Relaxed structures from a DFT study of W(NtBu)2(NMe2)2 adsorbed on a free monolayer of MoS2

They can include metastable forms and reference structures, such as a clean host or a free molecule. Learned potentials proposed many of the starting structures, and made any amorphous part.

A slab (C12H30Mo16N4S32W), relaxed in r2SCAN+rVV10 with the first atom held:
95
Lattice="12.6927 0 0 -6.3464 10.9922 0 0 0 27" pbc="T T F"
S 1.587 0.916 5
S 4.758 0.915 4.996
S 7.935 0.915 4.996
S 11.107 0.917 4.998
S 0.001 3.663 5.004
S 3.173 3.662 5.003
S 6.347 3.663 4.999
S 9.521 3.662 5.003
S -1.586 6.407 5.002
S 1.586 6.407 5.002
S 4.759 6.407 4.999
S 7.935 6.407 4.999
S -3.172 9.155 4.994
S 0 9.154 4.996
S 3.174 9.155 4.993
S 6.347 9.156 4.994
Mo 6.347 1.827 6.55
Mo -4.759 10.074 6.549
Mo -1.585 10.073 6.549
Mo 1.586 10.073 6.548
Mo 4.761 10.074 6.548
Mo 0.001 1.829 6.557
Mo 3.174 1.829 6.557
Mo 9.52 1.829 6.555
Mo -1.586 4.577 6.559
Mo 1.587 4.578 6.56
Mo 4.76 4.577 6.557
Mo 7.933 4.577 6.557
Mo -3.172 7.325 6.555
Mo 0.001 7.325 6.556
Mo 3.174 7.325 6.554
Mo 6.347 7.324 6.551
S 1.587 0.91 8.112
S 4.762 0.911 8.109
S 7.933 0.911 8.108
S 11.107 0.91 8.111
S 0 3.66 8.115
S 3.175 3.66 8.116
S 6.347 3.655 8.104
S 9.519 3.66 8.115
S -1.586 6.411 8.114
S 1.587 6.411 8.114
S 4.762 6.413 8.113
S 7.931 6.412 8.113
S -3.171 9.162 8.1
S 0.001 9.159 8.108
S 3.173 9.162 8.098
S 6.347 9.156 8.101
H 5.097 4.604 10.508
H 7.56 4.584 10.531
H -3.322 7.482 10.577
H 3.281 7.533 10.592
H -4.951 9.485 10.612
H 4.95 9.508 10.597
H -2.004 8.573 11.051
H 1.993 8.654 11.075
H -3.61 10.546 11.092
H 3.635 10.594 11.089
C -2.805 7.931 11.428
C 2.784 7.997 11.447
C -4.394 9.881 11.464
C 4.412 9.916 11.454
C 5.115 4.686 11.605
C 7.518 4.659 11.628
H 4.229 5.233 11.922
H 7.535 3.634 12.026
H 5.062 3.666 12.009
H 8.41 5.181 11.969
N 6.32 5.361 12.049
H -2.359 7.128 12.02
H 2.329 7.208 12.048
H -5.084 10.462 12.079
H 5.119 10.487 12.058
C -3.795 8.734 12.282
C 3.802 8.784 12.284
N 7.865 7.84 12.718
N 4.822 7.87 12.709
W 6.334 7.033 13.082
H -2.277 9.978 13.212
H 2.32 10.06 13.23
C -3.076 9.297 13.514
C 3.111 9.365 13.524
H -2.639 8.488 14.102
H 2.667 8.567 14.121
H -3.78 9.841 14.146
H 3.834 9.898 14.143
N 6.326 6.696 15.015
H 4.235 6.683 15.185
H 8.412 6.714 15.226
C 5.118 6.545 15.805
C 7.519 6.561 15.829
H 5.069 5.548 16.264
H 7.573 5.564 16.287
H 5.092 7.284 16.618
H 7.517 7.298 16.644

A slab (C12H30Mo16N4S32W), relaxed in r2SCAN+rVV10 with the first atom held:
95
Lattice="12.6927 0 0 -6.3464 10.9922 0 0 0 27" pbc="T T F"
S 1.587 0.916 5
S 4.758 0.914 5
S 7.934 0.915 4.995
S 11.108 0.916 4.999
S 0.002 3.666 5.002
S 3.171 3.662 5.001
S 6.347 3.665 4.995
S 9.521 3.666 4.998
S -1.585 6.413 5.001
S 1.586 6.411 5.002
S 4.759 6.413 4.995
S 7.936 6.413 4.998
S -3.171 9.161 5.002
S -0.001 9.16 5.002
S 3.174 9.16 5
S 6.347 9.161 4.999
Mo -0.001 1.833 6.555
Mo 3.174 1.831 6.557
Mo 6.347 1.833 6.55
Mo 9.521 1.834 6.551
Mo -1.586 4.581 6.556
Mo 1.588 4.58 6.559
Mo 4.76 4.58 6.551
Mo 7.934 4.581 6.553
Mo -3.172 7.328 6.556
Mo 0 7.328 6.557
Mo 3.173 7.328 6.554
Mo 6.348 7.328 6.551
Mo -4.759 10.075 6.555
Mo -1.585 10.077 6.559
Mo 1.587 10.076 6.554
Mo 4.76 10.076 6.556
S 1.583 0.913 8.106
S 4.765 0.919 8.114
S 7.937 0.917 8.1
S 11.104 0.917 8.112
S 0 3.664 8.114
S 3.177 3.663 8.113
S 6.345 3.665 8.103
S 9.519 3.665 8.11
S -1.586 6.412 8.113
S 1.587 6.414 8.113
S 4.763 6.414 8.101
S 7.933 6.411 8.111
S -3.173 9.159 8.114
S 0.002 9.16 8.114
S 3.173 9.16 8.113
S 6.347 9.158 8.111
H 3.112 0.28 10.492
H 1.8 2.369 10.596
H 7.306 2.61 10.567
H 3.358 5.314 10.57
H 6.565 0.145 10.671
H 5.918 5.022 10.685
H 3.548 7.02 11.018
H 8.941 2.119 11.052
H 6.072 6.733 11.133
H 1.863 10.683 11.156
C 7.957 2.419 11.422
C 3.43 6.006 11.411
C 7.232 0.014 11.526
C 5.927 5.722 11.523
C 3.185 0.299 11.59
C 1.879 2.311 11.692
H -2.221 10.825 11.877
H 8.06 3.35 11.983
H 2.496 5.957 11.975
H -3.99 10.684 11.98
N 3.113 1.66 12.085
H 1.005 1.751 12.053
H 1.832 3.324 12.09
H 6.77 5.47 12.168
H 0.476 10.22 12.164
C 7.35 1.329 12.309
C 4.615 5.622 12.307
N 6.033 1.708 12.734
N 4.408 4.278 12.763
W 4.528 2.551 13.119
H 4.816 7.589 13.206
H 9.236 0.813 13.254
C 8.229 1.117 13.547
C 4.665 6.554 13.524
H 8.295 2.041 14.124
H 3.731 6.497 14.085
H 7.804 0.341 14.186
H 5.485 6.267 14.185
N 4.248 2.357 15.052
H 5.276 0.533 15.181
H 3.233 4.174 15.303
C 4.719 1.218 15.818
C 3.541 3.309 15.887
H 3.88 0.671 16.267
H 2.647 2.854 16.335
H 5.376 1.546 16.635
H 4.183 3.654 16.71

A slab (C12H30Mo16N4S32W), relaxed in r2SCAN+rVV10 with the first atom held:
95
Lattice="12.6927 0 0 -6.3464 10.9922 0 0 0 27" pbc="T T F"
S 1.587 0.916 5
S 4.757 0.916 4.998
S 7.933 0.916 4.996
S 11.104 0.915 5
S 0.001 3.663 4.996
S 3.174 3.662 5.002
S 6.346 3.666 4.998
S 9.519 3.663 4.996
S -1.586 6.414 4.997
S 1.586 6.411 4.998
S 4.762 6.41 5.001
S 7.933 6.415 5
S -3.175 9.16 4.999
S 0 9.16 4.997
S 3.174 9.159 4.998
S 6.345 9.159 5.001
Mo -1.586 4.58 6.549
Mo -0.001 1.833 6.553
Mo 3.173 1.831 6.557
Mo 6.346 1.833 6.551
Mo 9.518 1.833 6.554
Mo 1.586 4.579 6.553
Mo 4.76 4.579 6.557
Mo 7.934 4.582 6.552
Mo -3.172 7.329 6.555
Mo 0.001 7.328 6.554
Mo 3.173 7.325 6.553
Mo 6.347 7.328 6.558
Mo -4.761 10.076 6.555
Mo -1.587 10.076 6.552
Mo 1.586 10.075 6.552
Mo 4.758 10.076 6.556
S 1.583 0.916 8.111
S 4.764 0.913 8.109
S 7.928 0.915 8.104
S 11.104 0.917 8.111
S -0.002 3.665 8.11
S 3.171 3.663 8.113
S 6.351 3.664 8.109
S 9.521 3.668 8.106
S -1.584 6.408 8.106
S 1.587 6.411 8.11
S 4.759 6.411 8.113
S 7.935 6.412 8.112
S -3.175 9.163 8.109
S 0 9.163 8.108
S 3.172 9.154 8.107
S 6.345 9.161 8.113
H 4.791 2.69 10.468
H 3.224 0.902 10.557
H 8.564 2.152 10.631
H -1.794 8.352 10.59
H 2.392 10.584 10.57
H 0.753 8.286 10.833
H 4.084 10.726 11.087
H 10.245 2.253 11.184
H -1.926 6.708 11.244
H 0.601 6.622 11.429
C 3.051 10.641 11.438
C 9.208 2.15 11.513
C 4.988 2.587 11.546
C -1.884 7.768 11.509
C 3.405 0.787 11.636
H 6.021 2.873 11.737
C 0.614 7.674 11.726
H -3.085 10.732 11.899
N 4.745 1.224 11.973
H -2.819 8.043 12
H 2.946 9.715 12.004
H 8.948 3.014 12.128
H 4.323 3.293 12.063
H 2.645 1.388 12.156
C 9.012 0.85 12.303
H 1.463 7.84 12.391
C -0.692 8.054 12.429
N 7.631 0.758 12.685
N -0.704 9.452 12.754
W 6.006 0.164 13.049
H 10.933 0.954 13.311
H -0.826 6.177 13.513
C 9.874 0.879 13.571
C -0.836 7.248 13.727
H 9.608 1.735 14.193
H -1.775 7.493 14.225
H 3.372 10.96 14.152
H -0.013 7.479 14.406
N 5.732 0.464 14.968
H 7.098 2.049 15.106
H -1.989 9.89 15.211
C 6.407 1.493 15.736
C -1.514 10.674 15.796
H 4.049 0.316 16.232
H 5.685 2.199 16.169
H 6.972 1.048 16.567
H -0.967 10.207 16.628

A slab (C12H30Mo16N4S32W), relaxed in r2SCAN+rVV10 with the first atom held:
95
Lattice="12.6927 0 0 -6.3464 10.9922 0 0 0 27" pbc="T T F"
S 1.587 0.916 5
S 4.761 0.918 5.002
S 7.933 0.919 5.002
S 11.106 0.917 5.002
S 0 3.664 4.999
S 3.172 3.665 4.998
S 6.348 3.664 5.001
S 9.519 3.664 5.002
S -1.586 6.413 4.998
S 1.586 6.416 5
S 4.76 6.414 5
S 7.931 6.412 5.001
S -3.172 9.163 5
S -0.001 9.162 5
S 3.174 9.161 4.999
S 6.347 9.16 5.001
Mo 0.001 1.833 6.557
Mo 3.172 1.834 6.555
Mo 6.347 1.833 6.559
Mo 9.52 1.833 6.558
Mo -1.586 4.58 6.554
Mo 1.585 4.584 6.553
Mo 4.76 4.58 6.553
Mo 7.934 4.581 6.558
Mo -3.174 7.33 6.552
Mo 0 7.33 6.556
Mo 3.172 7.329 6.557
Mo 6.346 7.328 6.557
Mo -4.759 10.077 6.555
Mo -1.587 10.078 6.557
Mo 1.586 10.078 6.553
Mo 4.761 10.077 6.555
S 1.587 0.917 8.113
S 4.758 0.918 8.114
S 7.933 0.915 8.114
S 11.107 0.916 8.114
S 0.002 3.665 8.111
S 3.171 3.669 8.102
S 6.346 3.666 8.114
S 9.521 3.665 8.114
S -1.59 6.412 8.1
S 1.586 6.414 8.117
S 4.759 6.408 8.111
S 7.934 6.414 8.113
S -3.173 9.16 8.112
S 0.001 9.164 8.112
S 3.172 9.164 8.104
S 6.348 9.161 8.112
H -0.278 7.366 10.546
H 4.301 7.909 10.529
H -1.031 4.888 10.632
H 2.248 2.911 10.678
H 4.363 4.03 10.679
H 1.907 8.859 10.834
H -1.935 7.819 10.997
H -2.652 5.398 11.139
H 4.963 9.465 11.066
H 2.639 10.395 11.342
C -0.949 7.551 11.387
C 4.605 8.488 11.403
C -1.651 5.138 11.495
C 2.097 3.182 11.733
C 4.224 4.307 11.735
C 2.29 9.419 11.69
H 1.028 3.308 11.907
H 4.722 5.26 11.909
H 5.43 7.963 11.89
H -0.555 8.394 11.955
H -1.725 4.254 12.132
N 2.812 4.404 12.054
H 2.453 2.338 12.34
H 4.721 3.535 12.34
C -1.028 6.305 12.273
C 3.423 8.643 12.366
H 1.468 9.572 12.392
N 0.289 5.916 12.689
N 2.976 7.332 12.742
W 2.014 5.885 13.074
H -2.884 6.905 13.229
H 4.228 10.391 13.373
C -1.873 6.606 13.517
C 3.879 9.388 13.628
H -1.418 7.415 14.092
H 4.694 8.849 14.113
H -1.94 5.724 14.155
H 3.051 9.473 14.334
N 2.138 5.57 15.005
H 0.293 4.581 15.146
H 3.973 6.555 15.246
C 1.124 4.88 15.782
C 3.241 6.011 15.838
H 1.538 3.982 16.259
H 3.742 5.156 16.312
H 0.737 5.529 16.58
H 2.882 6.669 16.642

The free adsorbate (C12H30N4W), relaxed in r2SCAN+rVV10:
47
C12H30N4W
W -0.004 -0.639 0.301
C 3.308 1.578 0.708
C 2.537 1.081 -0.52
C 3.486 0.331 -1.462
C 1.909 2.269 -1.253
N 1.521 0.167 -0.081
H 3.77 0.739 1.232
H 2.632 2.085 1.398
H 4.094 2.276 0.412
H 2.939 -0.045 -2.328
H 4.283 0.992 -1.812
H 3.94 -0.517 -0.946
H 1.236 2.809 -0.586
H 1.332 1.921 -2.112
H 2.681 2.957 -1.605
C -1.871 2.293 -1.278
C -2.513 1.129 -0.522
C -3.251 1.656 0.715
C -3.497 0.391 -1.439
N -1.512 0.195 -0.092
H -1.174 2.824 -0.63
H -1.32 1.923 -2.144
H -2.633 2.997 -1.622
H -3.72 0.833 1.257
H -2.55 2.155 1.386
H -4.027 2.368 0.425
H -2.975 -0.006 -2.311
H -4.284 1.067 -1.78
H -3.961 -0.44 -0.906
C -1.223 -3.012 -1.134
N -0.019 -2.327 -0.704
C 1.177 -3.045 -1.104
H -1.296 -4.008 -0.675
H -2.107 -2.44 -0.86
H -1.222 -3.152 -2.224
H 1.213 -4.041 -0.643
H 2.069 -2.496 -0.809
H 1.199 -3.185 -2.194
C 1.182 -1.05 3.06
N -0.011 -0.938 2.242
C -1.218 -1.085 3.033
H 2.074 -0.899 2.457
H 1.244 -2.04 3.533
H 1.173 -0.301 3.864
H -2.101 -0.961 2.41
H -1.25 -0.335 3.836
H -1.262 -2.076 3.505
